Relaxed surfaces of MgBiSbO6 (P42nm)

Miller indices refer to the conventional cell with roughly a = 4.8 Å, c = 9.5 Å. A slab's termination, or an adsorbate's site, needn't be the most stable one. Unless it was free, the lattice is the bulk crystal's, which may come from another functional.

A (110) slab (8 Bi, 8 Mg, 48 O and 8 Sb atoms), relaxed in r2SCAN:
72
Lattice="6.7281 0 0 0 9.5096 0 0 0 27.2857" pbc="T T F"
O 0 0.064 7.127
O 0 3.09 7.249
O 0 6.334 7.16
O 2.066 1.533 8.445
O 4.663 1.533 8.445
Sb 0 1.592 8.365
Mg 0 4.735 8.358
Bi 0 7.893 8.358
O 2.095 4.856 8.451
O 4.633 4.856 8.451
O 2.15 7.838 8.492
O 4.578 7.838 8.492
Bi 3.364 3.135 8.7
Mg 3.364 9.471 8.744
Sb 3.364 6.353 8.803
O 0 0.067 9.729
O 0 3.081 9.792
O 0 6.338 9.907
O 3.364 0.042 10.741
O 3.364 3.118 10.742
O 3.364 6.297 10.709
Mg 0 9.503 11.809
O 1.384 1.545 11.931
O 5.345 1.545 11.931
Bi 0 3.143 11.863
O 1.308 4.817 11.94
O 5.42 4.817 11.94
Sb 0 6.328 11.857
O 1.277 7.868 11.945
O 5.451 7.868 11.945
Sb 3.364 1.574 12.039
Mg 3.364 4.735 12.086
Bi 3.364 7.919 12.109
O 3.364 3.091 13.294
O 3.364 0.083 13.359
O 3.364 6.309 13.408
O 0 0.083 13.927
O 0 6.309 13.877
O 0 3.091 13.992
Sb 0 1.574 15.247
Mg 0 4.735 15.2
Bi 0 7.919 15.177
O 2.056 4.817 15.346
O 4.672 4.817 15.346
O 2.087 7.868 15.341
O 4.641 7.868 15.341
O 1.981 1.545 15.354
O 4.748 1.545 15.354
Bi 3.364 3.143 15.422
Sb 3.364 6.328 15.428
Mg 3.364 9.503 15.477
O 0 0.042 16.545
O 0 3.118 16.544
O 0 6.297 16.577
O 3.364 6.338 17.379
O 3.364 3.081 17.494
O 3.364 0.067 17.557
Sb 0 6.353 18.482
Mg 0 9.471 18.542
Bi 0 3.135 18.585
O 1.298 1.533 18.841
O 5.43 1.533 18.841
O 1.269 4.856 18.835
O 5.459 4.856 18.835
O 1.214 7.838 18.794
O 5.514 7.838 18.794
Sb 3.364 1.592 18.921
Mg 3.364 4.735 18.928
Bi 3.364 7.893 18.927
O 3.364 3.09 20.037
O 3.364 6.334 20.125
O 3.364 0.064 20.158

A (100) slab (6 Bi, 6 Mg, 36 O and 6 Sb atoms), relaxed in r2SCAN:
54
Lattice="4.7575 0 0 0 9.5096 0 0 0 28.2866" pbc="T T F"
O 1.741 6.365 7.053
O 1.502 0.073 7.185
O 1.695 3.025 7.165
Mg 2.288 4.715 8.125
Sb 2.222 1.585 8.227
Bi 2.294 7.897 8.158
O 3.389 0.084 8.938
O 3.364 3.07 9.021
O 3.457 6.328 9.066
O 0.968 1.527 9.698
O 0.943 4.812 9.666
O 0.925 7.884 9.71
Bi 4.707 3.158 10.594
Sb 4.747 6.338 10.554
Mg 4.708 9.492 10.586
O 3.804 7.86 11.432
O 3.722 1.543 11.524
O 3.797 4.842 11.479
O 1.364 6.317 12
O 1.403 0.057 12.06
O 1.434 3.105 12.07
Sb 2.341 1.573 12.959
Mg 2.346 4.746 12.951
Bi 2.348 7.902 12.95
O 3.254 3.101 13.831
O 3.272 0.058 13.868
O 3.32 6.314 13.907
O 0.942 1.559 14.38
O 0.893 4.813 14.419
O 0.876 7.856 14.456
Bi 4.727 3.148 15.336
Sb 4.72 6.328 15.328
Mg 4.725 9.501 15.336
O 3.782 4.812 16.226
O 3.813 7.86 16.216
O 3.743 1.562 16.287
O 1.418 0.087 16.808
O 1.343 6.298 16.762
O 1.426 3.105 16.855
Sb 2.368 1.583 17.733
Mg 2.329 4.737 17.701
Bi 2.328 7.913 17.693
O 3.322 0.057 18.62
O 3.304 3.129 18.577
O 3.347 6.282 18.589
O 1.079 1.574 19.22
O 1.011 4.839 19.349
O 0.985 7.825 19.266
Bi 4.672 3.142 20.129
Sb 4.601 6.34 20.06
Mg 4.667 9.469 20.162
O 3.881 4.828 21.102
O 4.074 7.78 21.122
O 4.12 1.61 21.233

A (210) slab (10 Bi, 10 Mg, 60 O and 10 Sb atoms), relaxed in r2SCAN with the first 36 atoms held:
90
Lattice="9.5096 0 0 0 10.6381 0 0 0 25.1088" pbc="T T F"
Sb 1.575 1.064 10.832
Mg 4.743 1.064 10.832
Bi 7.901 1.064 10.832
O 1.557 2.959 11.464
O 4.815 3.023 11.485
O 7.858 3.055 11.496
O 0.061 7.858 11.727
O 6.311 7.879 11.663
O 3.103 7.847 11.759
Bi 3.146 4.255 11.896
Sb 6.33 4.255 11.896
Mg 9.498 4.255 11.896
O 3.103 0.664 12.033
O 6.311 0.632 12.129
O 0.061 0.653 12.065
O 4.815 5.488 12.307
O 7.858 5.456 12.296
O 1.557 5.552 12.328
Sb 1.575 7.447 12.96
Mg 4.743 7.447 12.96
Bi 7.901 7.447 12.96
O 1.557 9.341 13.591
O 4.815 9.406 13.613
O 7.858 9.438 13.624
O 6.311 3.624 13.791
O 0.061 3.602 13.855
O 3.103 3.592 13.887
Bi 3.146 0 14.024
Sb 6.33 0 14.024
Mg 9.498 0 14.024
O 0.061 7.036 14.192
O 3.103 7.047 14.16
O 6.311 7.014 14.256
O 4.815 1.233 14.435
O 7.858 1.2 14.424
O 1.557 1.297 14.456
O 5.794 10.611 6.224
O 5.404 1.863 6.818
O 5.597 9.773 7.119
O 0.014 5.838 7.297
O 6.216 5.041 7.42
Bi 3.122 2.103 7.548
O 3.069 6.159 7.529
O 8.029 3.277 7.791
O 1.685 3.639 7.849
O 6.737 9.447 7.817
Sb 6.199 3.032 8.136
O 4.366 3.513 8.439
Sb 1.609 5.564 8.532
Bi 7.914 5.559 8.503
Mg 4.578 5.538 8.617
Mg 0.114 3.073 8.703
O 5.137 7.298 9.178
O 1.248 7.282 9.323
O 7.901 7.468 9.275
O 6.345 1.63 9.517
O 0.054 1.442 9.582
O 3.044 1.428 9.559
O 0.011 4.772 9.734
Bi 3.093 8.455 9.679
Sb 6.343 8.598 9.808
O 6.42 4.644 9.887
Mg 9.493 8.587 9.918
O 3.01 5.144 9.981
O 1.455 9.892 10.138
O 4.956 9.862 10.094
O 7.905 9.762 10.156
Mg 4.745 3.127 14.96
Sb 1.576 3.215 15.118
Bi 7.96 3.173 15.183
O 6.196 9.886 15.809
O 7.943 5.208 15.92
Mg 3.336 7.85 15.871
O 1.671 5.078 15.993
O 5.189 4.757 16.087
Sb 6.372 6.395 16.103
Mg 0.083 6.484 16.118
O 2.985 9.848 16.057
O 9.334 10.015 16.061
O 3.156 2.935 16.343
O 0.156 2.734 16.357
O 6.537 2.409 16.667
O 7.753 7.54 16.835
O 4.79 7.137 16.913
O 1.553 7.699 16.871
Sb 1.366 9.589 17.122
Bi 3.384 4.839 17.26
Bi 7.527 9.925 17.317
O 7.164 1.537 17.524
O 1.125 10.225 18.799

A (211) slab (10 Bi, 10 Mg, 60 O and 10 Sb atoms), relaxed in r2SCAN with the first 39 atoms held:
90
Lattice="10.6333 0 0 4.2572 9.7491 0 0 0 25.8037" pbc="T T F"
Sb 2.473 4.724 10.84
O 10.884 7.867 10.783
Sb 9.918 9.599 10.84
O 4.718 1.607 10.91
O 8.405 6.305 11.063
O 10.034 1.871 11.383
Mg 5.306 3.487 11.531
O 3.088 6.523 11.452
Mg 12.751 8.362 11.531
O 7.428 0.388 11.564
O 11.341 5.047 11.712
O 2.111 0.676 12.078
Bi 8.13 2.254 12.221
O 6.024 5.311 12.184
Bi 4.942 7.128 12.221
O 3.439 3.866 12.345
O 3.953 8.975 12.296
O 9.27 9.193 12.685
Sb 10.978 1.01 12.916
O 8.756 4.153 12.859
Sb 7.79 5.885 12.916
O 6.846 7.642 12.986
O 6.276 2.592 13.139
O 11.593 2.809 13.528
O 12.163 7.906 13.459
Mg 10.623 4.648 13.608
O 9.556 6.423 13.64
Mg 7.435 9.522 13.608
O 9.212 1.333 13.788
O 4.24 6.711 14.154
O 3.895 1.597 14.261
Bi 2.814 3.415 14.297
Bi 10.259 8.289 14.297
O 1.31 0.152 14.421
O 12.458 5.261 14.372
O 7.141 5.479 14.761
O 6.627 0.439 14.935
Sb 5.661 2.171 14.992
Sb 13.106 7.046 14.992
O 14.411 9.373 7.212
O 6.386 2.96 7.648
O 5.022 6.908 7.611
O 6.232 7.831 7.769
Bi 12.276 9.649 7.93
Bi 4.986 4.633 7.958
O 8.818 1.806 8.533
O 9.301 6.854 8.551
Sb 4.584 8.585 8.732
O 6.873 5.205 8.781
Sb 7.789 3.455 8.85
O 6.274 0.322 9.09
O 1.111 0.625 9.147
O 9.584 4.042 9.319
O 12.218 5.519 9.279
Mg 7.454 7.097 9.38
Mg 10.579 2.292 9.498
O 13.428 8.71 9.552
O 4.247 4.361 9.944
Bi 10.287 6.001 10.048
O 8.095 9.043 10.032
O 1.87 2.923 10.056
Bi 2.824 1.085 10.245
O 5.529 7.682 10.226
O 7.106 3.104 10.612
O 4.73 3.967 14.936
O 8.379 8.662 15.193
Mg 8.519 0.972 15.607
O 7.464 2.638 15.647
O 10.017 4.143 15.587
O 13.687 8.896 15.687
Mg 5.236 5.749 15.789
O 11.32 7.447 15.895
O 2.035 2.99 16.158
Bi 4.959 9.49 16.342
Bi 8.062 4.48 16.444
O 3.377 6.304 16.501
O 5.992 7.637 16.586
O 10.259 1.456 16.703
O 4.944 1.948 16.78
O 8.637 6.431 17.032
Sb 7.879 8.24 17.011
Sb 10.993 3.454 17.249
O 2.581 0.185 17.304
O 6.256 4.812 17.264
Mg 3.155 2.103 17.548
Mg 10.484 6.912 17.626
O 11.416 5.239 17.831
O 9.161 3.549 17.995
O 9.367 8.592 18.091
O 1.47 2.581 18.556
